Relaxed structures from a DFT study of the midpoint of the slip by 1/6[11-2] on (111) in a random fcc Ag0.5Pd0.5 alloy

They can include metastable forms and reference structures, such as a clean host or a free molecule. Learned potentials proposed many of the starting structures, and made any amorphous part.

The alloy (36 Ag and 36 Pd atoms), relaxed in r2SCAN with the slip held at 50% of its length:
72
Lattice="8.4884 -4.9008 0 0 9.8016 0 -0.7074 0.4084 13.9331" pbc="T T T"
Ag 6.367 -3.665 1.306
Ag 2.138 -1.223 1.286
Ag 4.952 -1.179 1.313
Pd 7.769 -1.215 1.336
Ag 0.717 1.248 1.301
Pd 3.529 1.242 1.29
Pd 6.393 1.21 1.316
Ag 7.815 3.64 1.326
Pd 2.104 3.685 1.278
Ag 4.929 3.664 1.283
Pd 0.719 6.099 1.299
Pd 3.521 6.107 1.29
Pd 7.805 -2.856 3.616
Ag 4.956 -2.825 3.609
Pd 0.724 -0.402 3.63
Pd 3.53 -0.384 3.623
Pd 6.396 -0.405 3.624
Pd 2.117 2.011 3.598
Ag 4.961 2.013 3.589
Pd 7.782 2.029 3.625
Ag 0.702 4.476 3.63
Ag 3.508 4.491 3.609
Ag 6.395 4.485 3.631
Ag 2.1 6.957 3.607
Ag 7.803 -4.492 5.922
Ag 6.424 -2.022 5.927
Pd 2.112 0.396 5.894
Ag 4.967 0.404 5.921
Pd 7.804 0.442 5.936
Pd 6.369 2.835 5.914
Pd 0.732 2.877 5.923
Ag 3.502 2.851 5.914
Pd 0.69 7.748 5.901
Ag 3.514 7.757 5.939
Pd 2.11 5.323 5.968
Ag 4.944 5.308 5.954
Pd 6.355 -3.653 8.241
Pd 7.794 -1.182 8.22
Ag 3.522 1.208 8.239
Pd 6.392 1.204 8.224
Ag 0.701 1.273 8.22
Pd 2.122 3.693 8.242
Ag 4.944 3.667 8.236
Ag 7.769 3.662 8.209
Pd 0.725 6.121 8.21
Ag 2.11 8.55 8.243
Ag 4.969 -1.237 8.273
Pd 3.526 6.102 8.267
Ag 7.762 -2.835 10.538
Pd 2.124 2.04 10.537
Ag 4.948 2.019 10.542
Ag 7.806 2.019 10.526
Ag 0.716 4.479 10.538
Pd 3.513 4.496 10.542
Ag 6.353 4.519 10.548
Pd 4.909 6.945 10.527
Ag 0.733 -0.41 10.573
Pd 3.534 -0.409 10.579
Pd 6.338 -0.406 10.551
Pd 2.135 6.918 10.553
Pd 2.115 0.426 12.846
Ag 3.504 2.857 12.837
Ag 4.928 5.327 12.832
Pd 7.804 -4.503 12.869
Ag 3.504 -2.019 12.856
Ag 6.375 -2.034 12.852
Pd 4.939 0.425 12.867
Ag 7.783 0.383 12.885
Pd 0.727 2.838 12.857
Ag 6.388 2.847 12.879
Pd 2.094 5.316 12.869
Pd 0.717 7.749 12.859

The alloy (36 Ag and 36 Pd atoms), relaxed in r2SCAN with the slip held at 50% of its length:
72
Lattice="8.4884 -4.9008 0 0 9.8016 0 0 -0.8168 13.9332" pbc="T T T"
Ag 7.095 -4.075 1.218
Pd 4.236 0.835 1.214
Pd 7.079 0.789 1.224
Ag 1.437 0.851 1.223
Pd 0.01 3.286 1.234
Pd 2.805 3.304 1.189
Ag 5.641 3.251 1.222
Pd 1.408 5.698 1.2
Pd 4.226 5.696 1.2
Ag 0.031 8.133 1.239
Ag 2.837 -1.636 1.251
Ag 5.661 -1.618 1.254
Pd 4.247 -1.615 3.633
Pd 7.106 -1.622 3.603
Pd 0.026 0.808 3.604
Pd 2.819 0.762 3.609
Ag 5.661 0.805 3.571
Ag 1.407 3.251 3.61
Ag 4.203 3.257 3.588
Ag 7.098 3.261 3.614
Pd 0.004 5.727 3.577
Ag 2.812 5.733 3.576
Ag 5.67 5.763 3.58
Pd 1.436 8.164 3.637
Ag 7.131 -3.244 5.909
Pd 2.819 -0.832 5.9
Ag 5.677 -0.816 5.912
Ag 4.209 1.626 5.908
Pd 7.079 1.609 5.898
Pd 1.438 1.656 5.917
Pd 0.021 4.124 5.91
Pd 2.817 4.094 5.949
Ag 5.651 4.083 5.933
Pd 1.397 6.517 5.886
Ag 4.222 6.525 5.924
Ag 0.022 8.987 5.913
Ag 1.406 0.049 8.214
Ag 4.229 -0.016 8.235
Pd 7.099 -0.019 8.209
Ag 5.653 2.44 8.223
Ag 8.478 2.438 8.194
Pd 0.011 2.497 8.203
Pd 2.829 2.468 8.235
Pd 1.432 4.893 8.189
Pd 4.235 4.875 8.248
Pd 7.061 4.923 8.224
Ag 2.818 7.322 8.23
Ag 5.676 -2.463 8.256
Ag 8.467 -4.06 10.525
Pd 7.041 -1.629 10.535
Pd 2.83 0.817 10.536
Ag 5.653 0.793 10.536
Ag 1.422 3.255 10.525
Pd 4.221 3.27 10.531
Ag 7.062 3.295 10.534
Ag 0.028 5.698 10.505
Pd 2.846 5.689 10.531
Pd 5.618 5.717 10.51
Pd 4.24 -1.637 10.566
Ag 1.446 8.167 10.563
Ag 7.078 -3.258 12.833
Pd 2.831 -0.804 12.845
Pd 1.413 1.62 12.846
Ag 4.202 1.634 12.834
Pd 2.81 4.094 12.848
Ag 5.641 4.096 12.824
Pd 1.434 6.523 12.84
Ag 4.223 6.546 12.833
Pd 5.634 -0.803 12.866
Ag 8.485 -0.83 12.852
Ag 7.096 1.624 12.853
Pd 0.032 8.971 12.853

The alloy (36 Ag and 36 Pd atoms), relaxed in r2SCAN with the slip held at 50% of its length:
72
Lattice="8.4884 -4.9008 0 0 9.8016 0 0.7074 0.4084 13.9331" pbc="T T T"
Ag 5.66 -1.599 1.205
Pd 8.494 -1.625 1.216
Ag 1.436 0.84 1.212
Pd 4.24 0.836 1.194
Pd 7.089 0.802 1.222
Ag 8.519 3.228 1.228
Pd 2.809 3.286 1.202
Ag 5.637 3.257 1.208
Pd 1.418 5.697 1.196
Pd 4.218 5.701 1.193
Ag 7.081 5.72 1.192
Ag 2.84 8.173 1.212
Pd 8.502 -3.266 3.492
Pd 4.244 -0.788 3.519
Pd 7.082 -0.83 3.492
Pd 2.835 1.622 3.521
Ag 5.666 1.603 3.5
Pd 8.499 1.618 3.538
Ag 1.394 4.072 3.535
Ag 4.213 4.088 3.53
Ag 7.119 4.08 3.544
Ag 2.815 6.546 3.529
Ag 5.657 6.55 3.501
Pd 1.441 8.997 3.545
Ag 4.927 -2.041 5.895
Ag 7.837 -2.019 5.878
Ag 0.713 0.413 5.872
Pd 3.504 0.39 5.862
Ag 6.396 0.409 5.882
Ag 4.924 2.848 5.902
Pd 7.79 2.832 5.892
Pd 2.154 2.877 5.897
Pd 0.737 5.34 5.922
Pd 3.524 5.319 5.945
Ag 6.359 5.315 5.924
Pd 2.108 7.742 5.89
Pd 7.773 -3.649 8.209
Ag 3.528 -1.253 8.213
Ag 6.383 -1.237 8.235
Ag 4.935 1.206 8.212
Pd 7.803 1.206 8.205
Ag 2.112 1.271 8.193
Pd 0.717 3.716 8.198
Pd 3.536 3.691 8.224
Ag 6.361 3.67 8.216
Pd 2.139 6.116 8.189
Pd 4.944 6.102 8.236
Ag 0.696 8.568 8.181
Pd 6.327 -2.86 10.491
Ag 2.154 -0.412 10.547
Pd 4.95 -0.41 10.549
Pd 7.749 -0.404 10.52
Pd 3.538 2.04 10.519
Ag 6.357 2.021 10.521
Ag 0.689 2.064 10.514
Ag 2.13 4.478 10.521
Pd 4.926 4.498 10.521
Ag 7.769 4.522 10.522
Ag 0.733 6.923 10.497
Pd 3.551 6.914 10.517
Ag 4.931 -2.031 12.809
Ag 7.788 -2.035 12.813
Pd 0.741 0.391 12.841
Pd 3.537 0.421 12.827
Pd 6.345 0.428 12.847
Pd 2.121 2.844 12.842
Ag 4.905 2.863 12.822
Ag 7.802 2.851 12.843
Ag 0.705 5.297 12.847
Pd 3.517 5.315 12.848
Ag 6.345 5.322 12.811
Pd 2.141 7.746 12.827

The alloy (36 Ag and 36 Pd atoms), relaxed in r2SCAN with the slip held at 50% of its length:
72
Lattice="8.4884 -4.9008 0 0 9.8016 0 -0.7074 0.4084 13.9325" pbc="T T T"
Ag 7.083 -4.079 1.188
Ag 2.839 -1.629 1.19
Ag 5.664 -1.597 1.207
Ag 1.431 0.841 1.19
Pd 4.239 0.831 1.183
Pd 7.086 0.798 1.206
Pd 0.005 3.275 1.213
Pd 2.811 3.288 1.19
Ag 5.636 3.253 1.192
Pd 1.419 5.699 1.182
Pd 4.225 5.704 1.191
Ag 0.027 8.129 1.199
Ag 5.664 -3.237 3.507
Pd 1.433 -0.809 3.503
Pd 4.242 -0.796 3.51
Pd 7.104 -0.821 3.505
Pd 0.025 1.64 3.497
Pd 2.828 1.607 3.486
Ag 5.669 1.6 3.485
Ag 1.405 4.072 3.519
Ag 4.213 4.087 3.513
Ag 7.104 4.077 3.517
Pd -0.003 6.523 3.5
Ag 2.805 6.547 3.507
Ag 7.133 -2.438 5.828
Ag 0.042 0.004 5.796
Pd 2.822 -0.004 5.767
Ag 5.672 -0.014 5.824
Ag 4.232 2.443 5.803
Pd 7.091 2.415 5.805
Pd 1.453 2.472 5.812
Pd 0.011 4.922 5.813
Pd 1.377 7.351 5.779
Pd 2.79 4.925 5.883
Ag 5.659 4.899 5.85
Ag 4.202 7.352 5.857
Pd 0.746 6.104 8.137
Pd 6.349 -3.64 8.207
Ag 4.971 -1.224 8.241
Pd 7.784 -1.171 8.193
Ag 3.512 1.205 8.185
Pd 6.391 1.223 8.191
Ag 0.684 1.271 8.184
Pd 2.115 3.673 8.203
Ag 4.921 3.675 8.211
Ag 7.77 3.67 8.158
Pd 3.544 6.091 8.239
Ag 2.14 8.53 8.166
Ag 7.762 -2.835 10.509
Ag 0.742 -0.416 10.519
Pd 3.53 -0.409 10.536
Pd 6.335 -0.4 10.516
Pd 2.119 2.04 10.508
Ag 4.937 2.018 10.508
Ag 7.813 2.02 10.468
Ag 0.718 4.481 10.503
Pd 3.508 4.496 10.522
Ag 6.353 4.519 10.508
Pd 2.14 6.915 10.494
Pd 4.914 6.946 10.494
Pd 7.815 -4.51 12.823
Ag 6.374 -2.032 12.81
Pd 2.121 0.421 12.807
Pd 4.928 0.427 12.838
Ag 7.78 0.398 12.834
Pd 0.704 2.849 12.83
Ag 6.387 2.846 12.82
Ag 3.489 2.86 12.812
Pd 2.104 5.317 12.838
Ag 4.933 5.321 12.804
Pd 0.727 7.745 12.8
Ag 3.517 7.769 12.799

The alloy (36 Ag and 36 Pd atoms), relaxed in r2SCAN with the slip held at 50% of its length:
72
Lattice="8.4884 -4.9008 0 0 9.8016 0 0 -0.8168 13.9323" pbc="T T T"
Ag 7.081 -4.08 1.17
Ag 2.84 -1.628 1.182
Ag 5.664 -1.594 1.191
Ag 1.43 0.837 1.187
Pd 4.24 0.836 1.17
Pd 7.088 0.8 1.197
Pd 0.002 3.272 1.205
Pd 2.809 3.287 1.172
Ag 5.637 3.256 1.17
Pd 1.42 5.695 1.168
Pd 4.224 5.705 1.165
Ag 0.029 8.127 1.196
Ag 5.667 -3.237 3.481
Pd 1.431 -0.811 3.513
Pd 4.239 -0.791 3.496
Pd 7.105 -0.817 3.497
Pd 0.022 1.636 3.488
Pd 2.826 1.605 3.478
Ag 5.668 1.606 3.472
Pd 8.485 1.62 3.498
Ag 1.406 4.071 3.503
Ag 4.218 4.086 3.486
Ag 7.106 4.077 3.508
Ag 2.805 6.547 3.482
Ag 4.221 -2.453 5.812
Ag 7.132 -2.433 5.809
Ag 0.025 0 5.804
Pd 2.821 -0.01 5.773
Ag 5.672 -0.008 5.799
Ag 4.21 2.447 5.789
Pd 7.078 2.427 5.793
Pd 1.436 2.47 5.792
Pd 0.023 4.929 5.812
Pd 2.815 4.919 5.832
Ag 5.657 4.901 5.831
Pd 1.395 7.338 5.779
Pd 7.074 -4.07 8.128
Ag 2.823 -1.652 8.123
Ag 4.224 0.823 8.118
Pd 7.088 0.792 8.086
Ag 1.414 0.874 8.103
Ag 8.486 3.241 8.099
Pd 0.011 3.306 8.112
Pd 2.821 3.307 8.1
Ag 5.655 3.259 8.121
Pd 1.43 5.708 8.085
Pd 4.231 5.685 8.132
Ag 5.671 -1.669 8.162
Pd 5.627 5.744 10.441
Ag 8.476 -4.071 10.502
Pd 4.243 -1.632 10.529
Pd 7.058 -1.627 10.505
Pd 2.819 0.793 10.508
Ag 5.647 0.802 10.482
Ag 1.43 3.249 10.491
Pd 4.217 3.278 10.479
Ag 7.056 3.293 10.5
Ag 0.019 5.697 10.45
Pd 2.841 5.703 10.471
Ag 1.438 8.146 10.53
Ag 7.079 -3.258 12.793
Pd 2.829 -0.807 12.81
Pd 5.638 -0.793 12.827
Pd 1.411 1.62 12.824
Ag 4.196 1.64 12.789
Ag 7.095 1.62 12.81
Ag 0.001 4.07 12.824
Pd 2.814 4.094 12.812
Ag 5.637 4.103 12.773
Pd 1.434 6.513 12.8
Ag 4.227 6.545 12.779
Pd 0.031 8.965 12.82

The alloy (36 Ag and 36 Pd atoms), relaxed in r2SCAN with the slip held at 50% of its length:
72
Lattice="8.4884 -4.9008 0 0 9.8016 0 0.7074 0.4084 13.9311" pbc="T T T"
Pd 4.236 0.829 1.149
Pd 4.224 5.704 1.148
Ag 5.663 -1.594 1.181
Pd 8.496 -1.623 1.201
Ag 1.429 0.837 1.17
Pd 7.086 0.805 1.182
Ag 8.517 3.229 1.18
Pd 2.809 3.286 1.163
Ag 5.634 3.253 1.156
Pd 1.424 5.696 1.167
Ag 7.082 5.721 1.16
Ag 2.841 8.173 1.161
Pd 8.513 -3.264 3.476
Pd 4.239 -0.791 3.482
Pd 7.107 -0.814 3.482
Pd 2.825 1.602 3.463
Ag 5.665 1.605 3.456
Pd 8.485 1.622 3.485
Ag 1.409 4.07 3.502
Ag 4.216 4.086 3.475
Ag 7.104 4.077 3.492
Ag 2.807 6.547 3.472
Ag 5.667 6.564 3.465
Pd 1.431 8.989 3.495
Ag 7.134 -2.429 5.785
Pd 2.819 -0.013 5.759
Ag 5.674 -0.004 5.784
Pd 8.512 0.035 5.801
Ag 4.207 2.444 5.779
Pd 7.075 2.425 5.78
Pd 1.44 2.468 5.793
Pd 2.816 4.913 5.836
Ag 5.653 4.9 5.813
Ag 8.513 4.903 5.785
Pd 1.395 7.338 5.763
Ag 4.221 7.349 5.795
Ag 5.678 -1.647 8.126
Pd 8.501 -1.59 8.085
Ag 4.225 0.804 8.104
Pd 7.095 0.793 8.088
Ag 1.412 0.866 8.095
Pd 2.829 3.287 8.118
Ag 5.647 3.256 8.098
Ag 8.479 3.252 8.07
Pd 1.433 5.714 8.078
Pd 4.234 5.693 8.12
Pd 7.066 5.74 8.094
Ag 2.817 8.14 8.101
Ag 8.465 -3.249 10.405
Pd 4.233 -0.818 10.419
Pd 7.037 -0.825 10.42
Ag 5.652 1.604 10.415
Ag 8.506 1.601 10.385
Pd 2.844 1.652 10.439
Ag 1.423 4.077 10.41
Pd 4.223 4.103 10.419
Ag 7.054 4.1 10.391
Pd 2.859 6.518 10.427
Pd 5.615 6.525 10.374
Ag 1.45 8.989 10.444
Ag 4.944 -2.034 12.753
Ag 7.805 -2.015 12.794
Pd 0.735 0.408 12.795
Pd 3.514 0.405 12.764
Pd 6.35 0.423 12.81
Pd 2.115 2.849 12.804
Ag 4.892 2.843 12.777
Ag 7.802 2.856 12.786
Ag 0.72 5.311 12.82
Pd 3.514 5.304 12.797
Ag 6.345 5.322 12.763
Pd 2.142 7.74 12.789

The alloy (36 Ag and 36 Pd atoms), relaxed in r2SCAN with the slip held at 50% of its length:
72
Lattice="8.4886 -4.9009 0 0 9.8018 0 -0.7074 0.4084 13.9338" pbc="T T T"
Ag 2.141 -1.232 1.305
Pd 4.93 -1.224 1.326
Ag 7.768 -1.232 1.303
Ag 0.717 1.231 1.281
Pd 3.553 1.211 1.328
Pd 6.365 1.24 1.29
Pd 2.157 3.657 1.286
Ag 4.952 3.702 1.319
Ag 7.772 3.7 1.293
Ag 0.72 6.117 1.272
Pd 3.529 6.103 1.307
Pd 6.335 6.142 1.315
Pd 7.793 -2.908 3.608
Pd 0.711 -0.399 3.644
Pd 3.52 -0.385 3.618
Ag 6.362 -0.414 3.603
Pd 2.122 2.017 3.598
Ag 4.945 2.073 3.608
Ag 7.774 2.063 3.633
Ag 0.716 4.438 3.622
Pd 3.515 4.489 3.607
Pd 6.381 4.519 3.633
Ag 4.946 6.933 3.593
Ag 2.113 6.95 3.626
Ag 6.425 -2.062 5.913
Pd 2.101 0.378 5.898
Ag 4.956 0.416 5.911
Pd 7.792 0.433 5.933
Pd 0.722 2.824 5.906
Ag 3.509 2.856 5.924
Pd 6.365 2.878 5.93
Ag 4.956 5.298 5.933
Pd 7.789 5.291 5.904
Ag 3.513 7.768 5.934
Ag 2.087 5.303 5.96
Pd 0.681 7.768 5.953
Ag 4.949 -1.26 8.234
Ag 7.828 -1.215 8.214
Ag 0.715 1.211 8.206
Ag 3.513 1.232 8.234
Ag 6.386 1.257 8.22
Pd 4.937 3.707 8.244
Ag 7.771 3.69 8.241
Pd 3.519 6.117 8.247
Pd 6.353 6.109 8.237
Pd 2.114 8.547 8.235
Pd 2.128 3.686 8.259
Pd 0.728 6.139 8.264
Ag 7.808 -2.881 10.539
Ag 3.497 -0.412 10.548
Ag 6.394 -0.398 10.544
Pd 2.104 2.064 10.545
Pd 7.806 2.056 10.543
Pd 0.729 4.511 10.538
Pd 2.09 6.946 10.541
Ag 4.941 6.91 10.549
Pd 0.709 9.381 10.539
Ag 4.968 2.067 10.553
Ag 3.522 4.504 10.562
Pd 6.378 4.48 10.553
Ag 7.805 0.427 12.832
Pd 0.71 2.9 12.844
Pd 6.398 2.868 12.846
Pd 7.777 5.288 12.823
Pd 0.718 7.773 12.821
Ag 6.386 -2.084 12.877
Ag 2.073 0.444 12.856
Ag 4.941 0.417 12.901
Ag 3.525 2.884 12.891
Pd 2.108 5.329 12.875
Pd 4.997 5.281 12.866
Ag 3.531 7.724 12.887

The alloy (36 Ag and 36 Pd atoms), relaxed in r2SCAN with the slip held at 50% of its length:
72
Lattice="8.4886 -4.9009 0 0 9.8018 0 0 -0.8168 13.933" pbc="T T T"
Pd 7.069 -4.085 1.215
Pd 5.642 -1.642 1.25
Ag 8.481 -1.619 1.21
Ag 1.406 0.848 1.224
Pd 7.064 0.809 1.208
Pd 2.831 3.28 1.209
Ag 5.668 3.254 1.244
Ag 1.437 5.729 1.186
Pd 4.263 5.689 1.18
Ag 0.001 8.169 1.237
Ag 2.845 -1.632 1.254
Pd 4.231 0.815 1.254
Pd 4.236 -1.601 3.613
Ag 7.075 -1.647 3.591
Pd 0.002 0.762 3.591
Pd 2.819 0.786 3.614
Ag 8.486 0.847 3.61
Ag 5.655 0.853 3.579
Ag 1.418 3.211 3.612
Pd 4.223 3.257 3.583
Pd 7.081 3.287 3.634
Ag 2.83 5.729 3.579
Ag 5.654 5.713 3.557
Pd 1.419 8.178 3.643
Ag 7.129 -3.289 5.902
Pd 2.806 -0.847 5.898
Ag 5.666 -0.806 5.898
Pd 1.425 1.601 5.905
Ag 4.219 1.634 5.91
Pd 7.073 1.647 5.917
Pd 0.011 4.107 5.923
Ag 2.796 4.081 5.936
Ag 5.664 4.074 5.92
Pd 1.391 6.538 5.937
Ag 4.22 6.543 5.91
Pd 0.008 8.967 5.895
Ag 5.655 -2.484 8.219
Ag 1.42 -0.015 8.201
Ag 4.222 0.01 8.22
Ag 7.094 0.031 8.209
Ag 0.044 2.46 8.209
Pd 2.833 2.462 8.24
Pd 5.648 2.481 8.228
Ag 8.48 2.463 8.23
Pd 1.435 4.911 8.248
Pd 4.226 4.893 8.225
Pd 7.061 4.885 8.226
Pd 2.822 7.322 8.221
Ag 4.204 -1.634 10.53
Ag 7.101 -1.624 10.536
Ag 0.023 0.793 10.539
Pd 2.809 0.839 10.528
Ag 5.678 0.84 10.54
Pd 1.437 3.288 10.53
Ag 4.234 3.275 10.533
Pd 7.088 3.257 10.547
Pd 0.026 5.732 10.53
Pd 2.795 5.722 10.519
Ag 5.65 5.684 10.532
Pd 1.414 8.156 10.535
Ag 2.786 -0.793 12.838
Pd 7.103 1.649 12.831
Pd 1.421 1.67 12.826
Ag 0.025 4.121 12.821
Pd 2.844 4.088 12.833
Pd 5.694 4.053 12.846
Pd 8.475 4.071 12.84
Ag 4.23 6.498 12.849
Pd 1.423 6.556 12.813
Ag 7.079 -3.297 12.869
Ag 5.653 -0.813 12.893
Ag 4.237 1.644 12.864

The alloy (36 Ag and 36 Pd atoms), relaxed in r2SCAN with the slip held at 50% of its length:
72
Lattice="8.4886 -4.9009 0 0 9.8018 0 0.7074 0.4084 13.9336" pbc="T T T"
Pd 5.635 -1.631 1.207
Ag 8.479 -1.639 1.21
Ag 1.409 0.839 1.218
Pd 4.236 0.815 1.223
Pd 7.068 0.818 1.192
Pd 2.836 3.268 1.213
Ag 5.668 3.272 1.202
Ag 8.494 3.279 1.203
Ag 1.44 5.713 1.195
Pd 4.256 5.69 1.179
Pd 7.061 5.717 1.203
Ag 2.845 8.175 1.226
Pd 8.486 -3.316 3.515
Pd 4.239 -0.786 3.51
Ag 7.056 -0.837 3.492
Pd 2.827 1.624 3.525
Ag 5.637 1.651 3.495
Ag 8.487 1.65 3.54
Pd 4.226 4.081 3.494
Pd 7.082 4.092 3.525
Ag 5.657 6.513 3.476
Ag 2.842 6.555 3.545
Ag 1.421 4.047 3.555
Pd 1.424 9.002 3.578
Ag 7.841 -2.051 5.882
Ag 4.906 -2.046 5.88
Pd 0.714 0.405 5.888
Pd 3.495 0.366 5.866
Ag 6.376 0.421 5.876
Pd 2.156 2.822 5.9
Ag 4.943 2.862 5.89
Pd 7.791 2.889 5.896
Pd 0.717 5.327 5.923
Ag 3.497 5.287 5.926
Ag 6.38 5.313 5.905
Pd 2.079 7.754 5.933
Pd 7.77 -3.686 8.214
Pd 3.525 -1.257 8.2
Ag 6.358 -1.259 8.195
Ag 2.129 1.208 8.194
Ag 4.926 1.232 8.195
Ag 7.8 1.259 8.197
Ag 0.753 3.682 8.202
Pd 3.546 3.685 8.232
Pd 6.359 3.709 8.215
Pd 2.143 6.133 8.243
Pd 4.934 6.119 8.212
Ag 0.697 8.591 8.224
Ag 6.358 -2.889 10.515
Pd 2.121 -0.424 10.524
Ag 4.91 -0.409 10.507
Ag 7.809 -0.398 10.521
Ag 0.733 2.018 10.531
Pd 3.518 2.064 10.514
Ag 6.382 2.066 10.52
Pd 2.146 4.511 10.526
Ag 4.942 4.504 10.521
Pd 7.794 4.485 10.534
Pd 3.502 6.947 10.509
Pd 0.733 6.954 10.521
Ag 4.937 -2.081 12.83
Pd 0.693 0.398 12.826
Ag 3.493 0.432 12.821
Pd 2.13 2.896 12.823
Ag 4.942 2.872 12.847
Pd 7.811 2.873 12.811
Ag 0.733 5.343 12.818
Pd 3.551 5.311 12.833
Pd 6.398 5.284 12.831
Pd 2.131 7.773 12.805
Ag 7.789 -2.07 12.855
Ag 6.361 0.417 12.869

The alloy (36 Ag and 36 Pd atoms), relaxed in r2SCAN with the slip held at 50% of its length:
72
Lattice="8.4886 -4.9009 0 0 9.8018 0 -0.7074 0.4084 13.9329" pbc="T T T"
Ag 2.847 -1.627 1.207
Pd 5.635 -1.626 1.214
Ag 1.407 0.841 1.198
Pd 4.24 0.814 1.224
Pd 7.068 0.818 1.181
Ag -0.015 3.264 1.199
Pd 2.838 3.267 1.201
Ag 5.669 3.27 1.191
Ag 1.44 5.711 1.172
Pd 4.259 5.689 1.17
Pd 7.058 5.718 1.193
Ag 0.004 8.177 1.178
Pd 1.422 -0.811 3.529
Pd 4.222 -0.789 3.517
Ag 7.066 -0.825 3.5
Pd 0.004 1.592 3.502
Pd 2.821 1.615 3.507
Ag 5.649 1.661 3.491
Ag 1.418 4.034 3.529
Pd 4.23 4.082 3.482
Pd 7.089 4.105 3.502
Ag 0.002 6.547 3.512
Ag 2.83 6.541 3.516
Ag 5.654 6.523 3.474
Ag 7.125 -2.483 5.82
Pd 2.792 -0.014 5.804
Ag 5.654 0.006 5.806
Pd 1.417 2.434 5.82
Ag 4.223 2.458 5.811
Pd 7.096 2.452 5.788
Pd 0 4.926 5.836
Ag 5.68 4.877 5.818
Ag 4.219 7.358 5.835
Pd 0.02 9.774 5.77
Ag 2.8 4.9 5.856
Pd 1.383 7.364 5.851
Ag 4.941 -1.236 8.205
Ag 7.821 -1.227 8.193
Ag 0.716 1.193 8.167
Ag 3.515 1.239 8.181
Ag 6.394 1.262 8.171
Pd 2.121 3.673 8.212
Pd 4.931 3.722 8.212
Ag 7.781 3.685 8.175
Pd 0.746 6.119 8.204
Pd 3.509 6.127 8.217
Pd 6.334 6.124 8.212
Pd 2.13 8.538 8.183
Ag 7.805 -2.884 10.517
Ag 3.492 -0.404 10.505
Ag 6.395 -0.394 10.514
Pd 2.1 2.064 10.502
Ag 4.969 2.066 10.507
Pd 7.811 2.053 10.488
Pd 0.73 4.512 10.508
Ag 3.526 4.501 10.513
Pd 6.388 4.48 10.516
Pd 2.084 6.945 10.499
Ag 4.942 6.913 10.513
Pd 0.705 9.377 10.498
Ag 6.373 -2.068 12.848
Ag 2.076 0.432 12.808
Ag 7.807 0.444 12.8
Pd 0.715 2.897 12.806
Ag 3.527 2.869 12.837
Pd 6.398 2.871 12.79
Pd 2.136 5.309 12.818
Pd 4.985 5.283 12.819
Pd 7.767 5.3 12.81
Ag 3.523 7.72 12.822
Pd 0.715 7.774 12.783
Ag 4.946 0.417 12.864

The alloy (36 Ag and 36 Pd atoms), relaxed in r2SCAN with the slip held at 50% of its length:
72
Lattice="8.4886 -4.9009 0 0 9.8018 0 0 -0.8168 13.9328" pbc="T T T"
Pd 7.057 -4.082 1.179
Ag 2.848 -1.627 1.193
Pd 5.637 -1.627 1.194
Ag 8.473 -1.641 1.183
Ag 1.408 0.839 1.187
Pd 4.243 0.814 1.207
Pd 7.068 0.819 1.169
Pd 2.838 3.267 1.184
Ag 5.67 3.273 1.182
Ag 1.437 5.711 1.159
Pd 4.256 5.69 1.157
Ag 0.003 8.178 1.175
Ag 5.655 -3.279 3.457
Pd 1.42 -0.811 3.524
Pd 4.227 -0.79 3.497
Ag 7.066 -0.822 3.48
Pd 0.003 1.587 3.492
Pd 2.826 1.612 3.485
Ag 5.652 1.664 3.483
Ag 8.483 1.652 3.51
Ag 1.418 4.033 3.507
Pd 4.229 4.083 3.471
Pd 7.088 4.105 3.504
Ag 2.828 6.54 3.497
Ag 7.129 -2.466 5.79
Ag 4.221 -2.446 5.81
Pd 0.008 -0.02 5.777
Pd 2.809 -0.028 5.779
Ag 5.663 0.009 5.792
Pd 1.425 2.42 5.785
Ag 4.217 2.448 5.8
Pd 7.073 2.468 5.808
Pd 0.01 4.927 5.812
Ag 2.798 4.896 5.83
Ag 5.666 4.884 5.808
Pd 1.389 7.357 5.828
Pd 7.068 -4.093 8.1
Pd 2.811 -1.65 8.105
Ag 5.652 -1.679 8.113
Ag 1.417 0.819 8.083
Ag 4.221 0.813 8.118
Ag 7.093 0.843 8.111
Ag 0.048 3.291 8.101
Pd 2.834 3.285 8.127
Pd 5.649 3.277 8.131
Ag 8.478 3.28 8.124
Pd 1.439 5.738 8.138
Pd 4.229 5.691 8.127
Ag 4.208 -1.634 10.481
Ag 7.109 -1.628 10.488
Ag 0.029 0.794 10.494
Pd 2.813 0.821 10.492
Ag 5.676 0.843 10.507
Pd 1.438 3.279 10.503
Ag 4.231 3.286 10.49
Pd 7.083 3.268 10.511
Pd 0.021 5.74 10.484
Pd 2.789 5.721 10.485
Ag 5.656 5.692 10.469
Pd 1.407 8.146 10.492
Ag 7.081 -3.296 12.825
Ag 2.787 -0.796 12.795
Ag 5.655 -0.81 12.847
Ag 4.235 1.647 12.825
Pd 1.424 1.669 12.796
Pd 7.104 1.651 12.786
Ag 0.023 4.118 12.785
Pd 2.844 4.086 12.802
Pd 5.688 4.062 12.805
Pd 8.474 4.075 12.804
Pd 1.421 6.548 12.779
Ag 4.233 6.494 12.804
